Relaxed structures from a DFT study of H2 adsorbed on Si-terminated CoSi2(111) precovered with 16.1 Si per nm²

They can include metastable forms and reference structures, such as a clean host or a free molecule. Learned potentials proposed many of the starting structures, and made any amorphous part.

A slab (Co36H2Si90), relaxed in rev-vdW-DF2 with the first 54 atoms held:
128
Lattice="11.3475 0 0 -5.6737 9.8272 0 0 0 30" pbc="T T F"
Si 0 2.184 6
Si 3.783 2.184 6
Si 7.565 2.184 6
Si -1.891 5.46 6
Si 1.891 5.46 6
Si 5.674 5.46 6
Si -3.782 8.735 6
Si 0 8.735 6
Si 3.783 8.735 6
Co 1.891 1.092 6.772
Co 5.674 1.092 6.772
Co 9.456 1.092 6.772
Co 0 4.368 6.772
Co 3.783 4.368 6.772
Co 7.565 4.368 6.772
Co -1.891 7.643 6.772
Co 1.891 7.643 6.772
Co 5.674 7.643 6.772
Si 0 0 7.544
Si 3.783 0 7.544
Si 7.565 0 7.544
Si -1.891 3.276 7.544
Si 1.891 3.276 7.544
Si 5.674 3.276 7.544
Si -3.783 6.552 7.544
Si 0 6.552 7.544
Si 3.783 6.552 7.544
Si 1.891 1.092 9.088
Si 5.674 1.092 9.088
Si 9.456 1.092 9.088
Si 0 4.368 9.088
Si 3.783 4.368 9.088
Si 7.565 4.368 9.088
Si -1.891 7.643 9.088
Si 1.891 7.643 9.088
Si 5.674 7.643 9.088
Co 0 0 9.861
Co 3.783 0 9.861
Co 7.565 0 9.861
Co -1.891 3.276 9.861
Co 1.891 3.276 9.861
Co 5.674 3.276 9.861
Co -3.783 6.552 9.861
Co 0 6.552 9.861
Co 3.783 6.552 9.861
Si 0 2.184 10.633
Si 3.783 2.184 10.633
Si 7.565 2.184 10.633
Si -1.891 5.46 10.633
Si 1.891 5.46 10.633
Si 5.674 5.46 10.633
Si -3.782 8.735 10.633
Si 0 8.735 10.633
Si 3.783 8.735 10.633
Si -1.856 3.256 12.184
Si 1.926 3.256 12.184
Si 5.709 3.256 12.184
Si -3.747 6.531 12.184
Si 0.035 6.531 12.184
Si 3.818 6.532 12.184
Si -5.639 9.807 12.184
Si -1.856 9.807 12.184
Si 1.927 9.807 12.184
Co 0.029 2.167 12.947
Co 3.812 2.167 12.947
Co 7.594 2.167 12.947
Co -1.862 5.443 12.947
Co 1.921 5.443 12.947
Co 5.703 5.443 12.947
Co -3.753 8.718 12.947
Co 0.029 8.718 12.947
Co 3.812 8.719 12.948
Si 1.914 1.079 13.709
Si 5.697 1.079 13.709
Si 9.479 1.079 13.71
Si 0.023 4.355 13.71
Si 3.805 4.355 13.709
Si 7.588 4.355 13.71
Si -1.868 7.63 13.71
Si 1.914 7.63 13.71
Si 5.696 7.63 13.71
Si 0.03 2.167 15.25
Si 3.812 2.167 15.249
Si 7.595 2.167 15.25
Si -1.862 5.443 15.25
Si 1.921 5.443 15.25
Si 5.703 5.443 15.25
Si -3.753 8.719 15.25
Si 0.03 8.718 15.25
Si 3.812 8.719 15.251
Co 1.919 1.077 16.049
Co 5.701 1.077 16.049
Co 9.484 1.077 16.05
Co 0.028 4.352 16.05
Co 3.81 4.352 16.049
Co 7.593 4.352 16.05
Co -1.864 7.628 16.05
Co 5.702 7.628 16.05
Co 1.919 7.628 16.05
Si -1.867 3.262 16.778
Si 1.916 3.262 16.777
Si 5.698 3.262 16.777
Si -3.758 6.538 16.778
Si 0.024 6.538 16.778
Si 3.807 6.537 16.777
Si -5.649 9.814 16.777
Si -1.867 9.813 16.777
Si 1.915 9.814 16.776
Si 1.922 1.076 18.373
Si 5.701 1.076 18.373
Si 9.486 1.076 18.375
Si 3.812 4.35 18.373
Si 0.03 4.351 18.375
Si 7.595 4.351 18.374
Si -1.861 7.627 18.374
Si 1.921 7.626 18.375
Si 5.704 7.627 18.375
Si -1.862 3.26 19.411
Si 1.92 3.259 19.41
Si 5.702 3.26 19.41
Si -3.753 6.535 19.411
Si 0.029 6.535 19.411
Si 3.812 6.534 19.408
Si -5.643 9.812 19.408
Si -1.863 9.811 19.41
Si 1.918 9.812 19.406
H 3.359 8.976 22.411
H 3.737 8.728 23.012

A slab (Co36H2Si90), relaxed in rev-vdW-DF2 with the first 54 atoms held:
128
Lattice="11.3475 0 0 -5.6737 9.8272 0 0 0 30" pbc="T T F"
Si 0 2.184 6
Si 3.783 2.184 6
Si 7.565 2.184 6
Si -1.891 5.46 6
Si 1.891 5.46 6
Si 5.674 5.46 6
Si -3.782 8.735 6
Si 0 8.735 6
Si 3.783 8.735 6
Co 1.891 1.092 6.772
Co 5.674 1.092 6.772
Co 9.456 1.092 6.772
Co 0 4.368 6.772
Co 3.783 4.368 6.772
Co 7.565 4.368 6.772
Co -1.891 7.643 6.772
Co 1.891 7.643 6.772
Co 5.674 7.643 6.772
Si 0 0 7.544
Si 3.783 0 7.544
Si 7.565 0 7.544
Si -1.891 3.276 7.544
Si 1.891 3.276 7.544
Si 5.674 3.276 7.544
Si -3.783 6.552 7.544
Si 0 6.552 7.544
Si 3.783 6.552 7.544
Si 1.891 1.092 9.088
Si 5.674 1.092 9.088
Si 9.456 1.092 9.088
Si 0 4.368 9.088
Si 3.783 4.368 9.088
Si 7.565 4.368 9.088
Si -1.891 7.643 9.088
Si 1.891 7.643 9.088
Si 5.674 7.643 9.088
Co 0 0 9.861
Co 3.783 0 9.861
Co 7.565 0 9.861
Co -1.891 3.276 9.861
Co 1.891 3.276 9.861
Co 5.674 3.276 9.861
Co -3.783 6.552 9.861
Co 0 6.552 9.861
Co 3.783 6.552 9.861
Si 0 2.184 10.633
Si 3.783 2.184 10.633
Si 7.565 2.184 10.633
Si -1.891 5.46 10.633
Si 1.891 5.46 10.633
Si 5.674 5.46 10.633
Si -3.782 8.735 10.633
Si 0 8.735 10.633
Si 3.783 8.735 10.633
Si -1.856 3.256 12.184
Si 1.927 3.256 12.184
Si 5.709 3.255 12.184
Si -3.747 6.531 12.184
Si 0.035 6.531 12.184
Si 3.818 6.531 12.184
Si -5.639 9.807 12.184
Si -1.856 9.807 12.184
Si 1.927 9.807 12.184
Co 0.03 2.167 12.947
Co 3.812 2.167 12.947
Co 7.595 2.167 12.947
Co -1.862 5.443 12.947
Co 1.921 5.443 12.948
Co 5.703 5.443 12.947
Co -3.753 8.718 12.947
Co 0.03 8.718 12.948
Co 3.812 8.718 12.948
Si 1.914 1.079 13.709
Si 5.697 1.079 13.709
Si 9.479 1.079 13.709
Si 0.023 4.355 13.709
Si 3.805 4.355 13.709
Si 7.588 4.355 13.71
Si -1.868 7.63 13.709
Si 1.914 7.63 13.71
Si 5.697 7.63 13.709
Si 0.03 2.167 15.249
Si 3.812 2.167 15.249
Si 7.595 2.167 15.25
Si -1.861 5.443 15.25
Si 5.704 5.443 15.249
Si -3.753 8.719 15.249
Si 1.921 5.443 15.25
Si 0.03 8.718 15.251
Si 3.812 8.718 15.25
Co 1.919 1.076 16.05
Co 5.701 1.077 16.049
Co 9.484 1.076 16.049
Co 0.028 4.352 16.049
Co 3.81 4.352 16.049
Co 7.593 4.352 16.05
Co -1.864 7.628 16.049
Co 5.702 7.628 16.049
Co 1.919 7.628 16.052
Si -1.867 3.262 16.777
Si 1.916 3.262 16.777
Si 5.699 3.262 16.777
Si -3.758 6.537 16.777
Si 0.024 6.537 16.778
Si 3.807 6.537 16.777
Si -5.649 9.813 16.777
Si -1.867 9.813 16.777
Si 1.916 9.814 16.778
Si 1.921 1.075 18.375
Si 5.703 1.075 18.374
Si 9.487 1.076 18.373
Si 0.03 4.35 18.374
Si 3.813 4.349 18.373
Si 7.595 4.351 18.374
Si -1.862 7.627 18.374
Si 1.922 7.627 18.377
Si 5.706 7.627 18.373
Si -1.862 3.259 19.41
Si 1.921 3.259 19.411
Si 5.703 3.259 19.411
Si -3.753 6.535 19.411
Si 0.028 6.534 19.408
Si 3.815 6.533 19.406
Si -5.644 9.811 19.41
Si -1.862 9.811 19.411
Si 1.921 9.813 19.407
H 2.352 7.401 22.348
H 1.884 7.679 22.866

A slab (Co36H2Si90), relaxed in rev-vdW-DF2 with the first 54 atoms held:
128
Lattice="11.3475 0 0 -5.6737 9.8272 0 0 0 30" pbc="T T F"
Si 0 2.184 6
Si 3.783 2.184 6
Si 7.565 2.184 6
Si -1.891 5.46 6
Si 1.891 5.46 6
Si 5.674 5.46 6
Si -3.782 8.735 6
Si 0 8.735 6
Si 3.783 8.735 6
Co 1.891 1.092 6.772
Co 5.674 1.092 6.772
Co 9.456 1.092 6.772
Co 0 4.368 6.772
Co 3.783 4.368 6.772
Co 7.565 4.368 6.772
Co -1.891 7.643 6.772
Co 1.891 7.643 6.772
Co 5.674 7.643 6.772
Si 0 0 7.544
Si 3.783 0 7.544
Si 7.565 0 7.544
Si -1.891 3.276 7.544
Si 1.891 3.276 7.544
Si 5.674 3.276 7.544
Si -3.783 6.552 7.544
Si 0 6.552 7.544
Si 3.783 6.552 7.544
Si 1.891 1.092 9.088
Si 5.674 1.092 9.088
Si 9.456 1.092 9.088
Si 0 4.368 9.088
Si 3.783 4.368 9.088
Si 7.565 4.368 9.088
Si -1.891 7.643 9.088
Si 1.891 7.643 9.088
Si 5.674 7.643 9.088
Co 0 0 9.861
Co 3.783 0 9.861
Co 7.565 0 9.861
Co -1.891 3.276 9.861
Co 1.891 3.276 9.861
Co 5.674 3.276 9.861
Co -3.783 6.552 9.861
Co 0 6.552 9.861
Co 3.783 6.552 9.861
Si 0 2.184 10.633
Si 3.783 2.184 10.633
Si 7.565 2.184 10.633
Si -1.891 5.46 10.633
Si 1.891 5.46 10.633
Si 5.674 5.46 10.633
Si -3.782 8.735 10.633
Si 0 8.735 10.633
Si 3.783 8.735 10.633
Si -1.856 3.255 12.184
Si 1.927 3.255 12.184
Si 5.709 3.255 12.184
Si -3.748 6.531 12.184
Si 0.036 6.531 12.184
Si 3.818 6.531 12.184
Si -5.638 9.807 12.184
Si -1.856 9.807 12.184
Si 1.926 9.807 12.184
Co 0.029 2.167 12.947
Co 3.812 2.167 12.948
Co 7.594 2.167 12.947
Co -1.862 5.443 12.947
Co 1.921 5.442 12.948
Co 5.703 5.442 12.948
Co -3.753 8.718 12.947
Co 0.029 8.718 12.947
Co 3.812 8.718 12.947
Si 1.914 1.079 13.709
Si 5.696 1.079 13.709
Si 9.479 1.079 13.71
Si 0.023 4.354 13.709
Si 3.805 4.354 13.71
Si 7.588 4.354 13.709
Si -1.868 7.63 13.709
Si 1.914 7.63 13.709
Si 5.696 7.63 13.709
Si 0.03 2.167 15.25
Si 7.595 2.167 15.249
Si -1.862 5.443 15.249
Si -3.753 8.718 15.249
Si 0.029 8.718 15.249
Si 3.812 8.718 15.25
Si 3.812 2.167 15.251
Si 1.921 5.442 15.251
Si 5.703 5.442 15.25
Co 1.919 1.076 16.049
Co 5.702 1.076 16.049
Co 9.484 1.076 16.05
Co 0.027 4.352 16.049
Co 7.593 4.352 16.049
Co -1.864 7.628 16.05
Co 1.919 7.628 16.049
Co 5.702 7.628 16.049
Co 3.81 4.352 16.052
Si -1.867 3.262 16.777
Si 1.915 3.261 16.778
Si 5.698 3.261 16.777
Si -3.758 6.537 16.777
Si 0.024 6.537 16.777
Si 3.807 6.538 16.778
Si -5.65 9.813 16.777
Si -1.867 9.813 16.777
Si 1.916 9.813 16.777
Si 1.921 1.073 18.373
Si 5.704 1.073 18.373
Si 9.486 1.075 18.374
Si 0.029 4.351 18.373
Si 3.812 4.35 18.377
Si 7.597 4.351 18.373
Si -1.861 7.626 18.375
Si 1.92 7.627 18.374
Si 5.704 7.627 18.373
Si -1.862 3.259 19.411
Si 1.918 3.258 19.407
Si 5.706 3.257 19.405
Si -3.753 6.535 19.411
Si 0.029 6.535 19.411
Si 3.812 6.537 19.408
Si -5.644 9.81 19.41
Si -1.862 9.81 19.411
Si 1.921 9.81 19.411
H 4.249 4.073 22.345
H 3.74 4.348 22.825

A slab (Co36H2Si90), relaxed in rev-vdW-DF2 with the first 54 atoms held:
128
Lattice="11.3475 0 0 -5.6737 9.8272 0 0 0 30" pbc="T T F"
Si 0 2.184 6
Si 3.783 2.184 6
Si 7.565 2.184 6
Si -1.891 5.46 6
Si 1.891 5.46 6
Si 5.674 5.46 6
Si -3.782 8.735 6
Si 0 8.735 6
Si 3.783 8.735 6
Co 1.891 1.092 6.772
Co 5.674 1.092 6.772
Co 9.456 1.092 6.772
Co 0 4.368 6.772
Co 3.783 4.368 6.772
Co 7.565 4.368 6.772
Co -1.891 7.643 6.772
Co 1.891 7.643 6.772
Co 5.674 7.643 6.772
Si 0 0 7.544
Si 3.783 0 7.544
Si 7.565 0 7.544
Si -1.891 3.276 7.544
Si 1.891 3.276 7.544
Si 5.674 3.276 7.544
Si -3.783 6.552 7.544
Si 0 6.552 7.544
Si 3.783 6.552 7.544
Si 1.891 1.092 9.088
Si 5.674 1.092 9.088
Si 9.456 1.092 9.088
Si 0 4.368 9.088
Si 3.783 4.368 9.088
Si 7.565 4.368 9.088
Si -1.891 7.643 9.088
Si 1.891 7.643 9.088
Si 5.674 7.643 9.088
Co 0 0 9.861
Co 3.783 0 9.861
Co 7.565 0 9.861
Co -1.891 3.276 9.861
Co 1.891 3.276 9.861
Co 5.674 3.276 9.861
Co -3.783 6.552 9.861
Co 0 6.552 9.861
Co 3.783 6.552 9.861
Si 0 2.184 10.633
Si 3.783 2.184 10.633
Si 7.565 2.184 10.633
Si -1.891 5.46 10.633
Si 1.891 5.46 10.633
Si 5.674 5.46 10.633
Si -3.782 8.735 10.633
Si 0 8.735 10.633
Si 3.783 8.735 10.633
Si -1.856 3.255 12.184
Si 1.927 3.255 12.184
Si 5.709 3.255 12.184
Si -3.747 6.531 12.184
Si 0.036 6.531 12.184
Si 3.818 6.531 12.184
Si -5.638 9.807 12.184
Si -1.856 9.807 12.184
Si 1.926 9.807 12.184
Co 0.029 2.167 12.947
Co 3.812 2.167 12.948
Co 7.595 2.167 12.947
Co -1.862 5.442 12.947
Co 1.921 5.442 12.948
Co 5.703 5.442 12.948
Co -3.753 8.718 12.947
Co 0.029 8.718 12.947
Co 3.812 8.718 12.947
Si 1.914 1.079 13.709
Si 5.697 1.079 13.709
Si 9.479 1.079 13.709
Si 0.023 4.354 13.709
Si 3.805 4.354 13.71
Si 7.588 4.354 13.709
Si -1.868 7.63 13.709
Si 1.914 7.63 13.709
Si 5.697 7.63 13.709
Si 0.03 2.167 15.25
Si 7.594 2.167 15.25
Si -1.862 5.442 15.249
Si -3.753 8.718 15.249
Si 0.029 8.718 15.249
Si 3.812 8.718 15.249
Si 3.812 2.167 15.251
Si 1.921 5.442 15.25
Si 5.703 5.442 15.25
Co 1.919 1.075 16.049
Co 5.701 1.075 16.049
Co 9.484 1.076 16.05
Co 0.027 4.352 16.049
Co 7.593 4.352 16.049
Co -1.864 7.627 16.05
Co 1.919 7.627 16.049
Co 5.701 7.628 16.049
Co 3.81 4.351 16.052
Si -1.867 3.261 16.777
Si 1.915 3.261 16.778
Si 5.699 3.261 16.778
Si -3.758 6.537 16.777
Si 0.024 6.537 16.777
Si 3.807 6.538 16.777
Si -5.65 9.813 16.777
Si -1.867 9.813 16.777
Si 1.916 9.813 16.777
Si 1.921 1.074 18.373
Si 5.703 1.073 18.373
Si 9.486 1.075 18.374
Si 0.029 4.351 18.373
Si 3.812 4.35 18.377
Si 7.596 4.351 18.373
Si -1.861 7.626 18.375
Si 1.92 7.627 18.374
Si 5.705 7.627 18.373
Si -1.862 3.259 19.41
Si 1.918 3.258 19.407
Si 5.705 3.258 19.407
Si -3.754 6.535 19.411
Si 0.029 6.535 19.411
Si 3.811 6.538 19.407
Si -5.645 9.811 19.411
Si -1.862 9.811 19.411
Si 1.92 9.811 19.411
H 3.841 4.805 22.36
H 3.8 4.231 22.842

A slab (Co36H2Si90), relaxed in rev-vdW-DF2 with the first 54 atoms held:
128
Lattice="11.3475 0 0 -5.6737 9.8272 0 0 0 30" pbc="T T F"
Si 0 2.184 6
Si 3.783 2.184 6
Si 7.565 2.184 6
Si -1.891 5.46 6
Si 1.891 5.46 6
Si 5.674 5.46 6
Si -3.782 8.735 6
Si 0 8.735 6
Si 3.783 8.735 6
Co 1.891 1.092 6.772
Co 5.674 1.092 6.772
Co 9.456 1.092 6.772
Co 0 4.368 6.772
Co 3.783 4.368 6.772
Co 7.565 4.368 6.772
Co -1.891 7.643 6.772
Co 1.891 7.643 6.772
Co 5.674 7.643 6.772
Si 0 0 7.544
Si 3.783 0 7.544
Si 7.565 0 7.544
Si -1.891 3.276 7.544
Si 1.891 3.276 7.544
Si 5.674 3.276 7.544
Si -3.783 6.552 7.544
Si 0 6.552 7.544
Si 3.783 6.552 7.544
Si 1.891 1.092 9.088
Si 5.674 1.092 9.088
Si 9.456 1.092 9.088
Si 0 4.368 9.088
Si 3.783 4.368 9.088
Si 7.565 4.368 9.088
Si -1.891 7.643 9.088
Si 1.891 7.643 9.088
Si 5.674 7.643 9.088
Co 0 0 9.861
Co 3.783 0 9.861
Co 7.565 0 9.861
Co -1.891 3.276 9.861
Co 1.891 3.276 9.861
Co 5.674 3.276 9.861
Co -3.783 6.552 9.861
Co 0 6.552 9.861
Co 3.783 6.552 9.861
Si 0 2.184 10.633
Si 3.783 2.184 10.633
Si 7.565 2.184 10.633
Si -1.891 5.46 10.633
Si 1.891 5.46 10.633
Si 5.674 5.46 10.633
Si -3.782 8.735 10.633
Si 0 8.735 10.633
Si 3.783 8.735 10.633
Si -1.856 3.255 12.184
Si 1.926 3.255 12.184
Si 5.709 3.255 12.184
Si -3.747 6.531 12.184
Si 0.035 6.531 12.184
Si 3.818 6.531 12.184
Si -5.638 9.807 12.184
Si -1.856 9.807 12.184
Si 1.927 9.807 12.184
Co 0.029 2.167 12.948
Co 3.812 2.167 12.947
Co 7.595 2.167 12.947
Co -1.862 5.443 12.947
Co 1.921 5.442 12.947
Co 5.703 5.442 12.947
Co -3.753 8.718 12.947
Co 0.03 8.718 12.947
Co 3.812 8.718 12.947
Si 1.914 1.079 13.71
Si 5.697 1.079 13.71
Si 9.479 1.079 13.71
Si 0.023 4.354 13.709
Si 3.805 4.354 13.709
Si 7.588 4.354 13.709
Si -1.868 7.63 13.71
Si 1.914 7.63 13.71
Si 5.696 7.63 13.709
Si 3.812 2.167 15.25
Si 7.595 2.167 15.25
Si -1.862 5.442 15.25
Si 1.921 5.443 15.25
Si 5.703 5.442 15.249
Si -3.753 8.718 15.25
Si 0.03 8.718 15.25
Si 3.812 8.718 15.25
Si 0.03 2.167 15.251
Co 1.919 1.076 16.05
Co 5.701 1.076 16.05
Co 9.483 1.076 16.05
Co 0.027 4.352 16.05
Co 3.81 4.352 16.049
Co 7.592 4.352 16.049
Co -1.864 7.628 16.05
Co 1.919 7.627 16.05
Co 5.701 7.627 16.049
Si -1.867 3.262 16.777
Si 1.916 3.262 16.776
Si 5.698 3.261 16.777
Si -3.758 6.537 16.777
Si 0.024 6.538 16.778
Si 3.807 6.537 16.777
Si -5.649 9.813 16.777
Si -1.867 9.813 16.778
Si 1.915 9.813 16.778
Si 1.922 1.074 18.374
Si 5.703 1.075 18.375
Si 9.486 1.075 18.375
Si 0.03 4.351 18.374
Si 3.814 4.351 18.373
Si 7.594 4.351 18.374
Si -1.861 7.626 18.375
Si 1.921 7.626 18.375
Si 5.704 7.625 18.374
Si -1.863 3.26 19.408
Si 1.922 3.26 19.405
Si 5.703 3.259 19.411
Si -3.753 6.535 19.411
Si 0.029 6.535 19.411
Si 3.812 6.535 19.411
Si -5.645 9.809 19.408
Si -1.862 9.81 19.411
Si 1.92 9.81 19.411
H 0.413 2.416 22.417
H 0.159 2.224 23.098
